Relaxed point defects in UPt3 (Pm-3m)

Each is one defect in a periodic cell, named by the atoms that it adds and removes. Nearby atoms may have rearranged, and its site needn't be the most stable one. Unless it was free, the lattice is the bulk crystal's, which may come from another functional.

One U vacancy (Pt36U11, net moment 21.1 μB), relaxed in r2SCAN:
47
Lattice="4.1518 8.3036 4.1518 4.1518 4.1518 -8.3036 -8.3036 4.1518 4.1518" pbc="T T T"
Pt 2.114 4.152 -6.266
Pt 4.154 6.195 -6.261
Pt 2.076 2.076 -4.152
U 0.003 4.152 -4.155
Pt 2.074 6.256 -4.159
U -0.046 8.308 -4.151
U 4.179 8.304 -4.179
Pt 6.261 10.412 -4.154
Pt -2.103 6.257 -4.15
Pt 2.088 4.15 -2.091
Pt -2.076 4.152 -2.076
Pt -0.005 6.219 -2.066
Pt 4.152 6.228 -2.076
Pt -4.15 6.257 -2.103
Pt -2.095 8.303 -2.095
Pt 2.085 8.304 -2.085
Pt 0.002 10.389 -2.059
Pt 4.159 10.351 -2.074
Pt 2.091 12.457 -2.088
U -0.006 4.101 -0.006
U -4.155 4.152 0.003
Pt -2.066 6.219 -0.005
Pt 2.059 6.218 -0.002
U -4.151 8.308 -0.046
U 0 8.304 0
U 4.151 8.299 0.046
Pt -2.059 10.389 0.002
Pt 2.066 10.388 0.005
U 0.006 12.506 0.006
Pt -4.152 2.076 2.076
Pt -2.091 4.15 2.088
Pt -6.266 4.152 2.114
Pt 2.076 4.152 2.076
Pt -0.002 6.218 2.059
Pt -4.159 6.256 2.074
Pt -2.085 8.304 2.085
Pt 2.095 8.304 2.095
Pt 0.005 10.388 2.066
Pt 4.15 10.35 2.103
Pt -2.088 12.457 2.091
Pt 2.103 10.35 4.15
Pt -6.261 6.195 4.154
Pt -2.076 6.228 4.152
U -4.179 8.304 4.179
U 0.046 8.299 4.151
Pt -2.074 10.351 4.159
Pt -4.154 10.412 6.261
